Relaxed structures: Im-3m K(100) on Fd-3m LaPt2(100)

1 cell of K(100) on 1 of LaPt2(100), with [010] along [011]; the film is strained by +4.0% and +4.0% in the plane and −5.5% along its normal. The learned potential PET-MAD placed the film on the substrate, for up to three pairs of terminations. DFT then relaxed up to 6 Å on each side of the interface, with the rest of the substrate held and the rest of the film rigid, and the same atoms of each slab alone.

The interface (K5La6Pt12), relaxed in r2SCAN+rVV10:
23
Lattice="5.516 0 0 0 5.516 0 0 0 35.84" pbc="T T F"
La 5.508 0.01 7.138
Pt 1.435 2.755 8.088
Pt 4.078 2.763 8.084
La 2.753 0.004 9.036
Pt 5.51 1.363 9.955
Pt 0 4.152 9.957
La 2.759 2.763 10.973
Pt 1.385 0.001 11.93
Pt 4.141 0 11.938
La 0.001 2.758 12.909
Pt 2.759 1.387 13.863
Pt 2.759 4.13 13.864
La 0.003 0 14.86
Pt 1.391 2.757 15.806
Pt 4.132 2.758 15.804
La 2.761 5.51 16.875
Pt 0.004 1.318 17.628
Pt 0.004 4.188 17.634
K 2.765 2.751 19.204
K 0.011 5.511 20.749
K 2.791 2.763 23.762
K 0.034 -0.001 26.266
K 2.792 2.762 28.77

The strained slab of Im-3m K(100) alone (K5), relaxed in r2SCAN+rVV10:
5
Lattice="5.516 0 0 0 5.516 0 0 0 23.04" pbc="T T F"
K 2.821 2.756 6.564
K 0.049 0 9.049
K 2.801 2.766 11.468
K 0.044 0.003 13.972
K 2.802 2.765 16.476

The interface (K5La6Pt12), relaxed in r2SCAN+rVV10:
23
Lattice="5.516 0 0 0 5.516 0 0 0 35.84" pbc="T T F"
Pt 1.718 2.746 6.97
La 2.91 0.008 7.279
Pt 5.426 1.399 8.487
Pt 5.442 4.11 8.496
La 2.848 2.764 9.458
Pt 1.368 0.004 10.382
Pt 4.111 5.514 10.41
La 0.047 2.755 11.375
Pt 2.758 1.379 12.359
Pt 2.758 4.137 12.359
La 0.022 5.513 13.33
Pt 1.325 2.753 14.265
Pt 4.077 2.757 14.327
La 2.836 5.512 15.252
Pt 5.44 1.368 16.218
Pt 5.457 4.159 16.21
La 2.596 2.748 17.241
Pt 1.669 0.041 17.857
K 4.574 5.214 19.401
K 1.618 1.97 21.158
K 4.289 4.607 23.93
K 1.532 1.843 26.433
K 4.29 4.605 28.937

The interface (K5La6Pt12), relaxed in r2SCAN+rVV10:
23
Lattice="5.516 0 0 0 5.516 0 0 0 35.84" pbc="T T F"
Pt 1.449 2.758 6.59
Pt 4.07 2.756 6.588
La 2.767 0.006 6.88
Pt 0.001 1.368 8.409
Pt 0.003 4.144 8.415
La 2.758 2.76 9.239
Pt 1.393 0.001 10.295
Pt 4.134 5.514 10.302
La 0 2.758 11.256
Pt 2.777 1.373 12.24
Pt 2.778 4.134 12.236
La 0.03 0 13.177
Pt 1.315 2.759 14.12
Pt 4.042 2.752 14.273
La 2.796 5.513 15.102
Pt 0.007 1.334 16.089
Pt 5.511 4.178 16.087
La 2.409 2.758 17.022
K 5.228 5.505 19.116
K 2.494 2.743 21.718
K 5.257 5.499 24.303
K 2.5 2.736 26.807
K 5.258 5.498 29.311
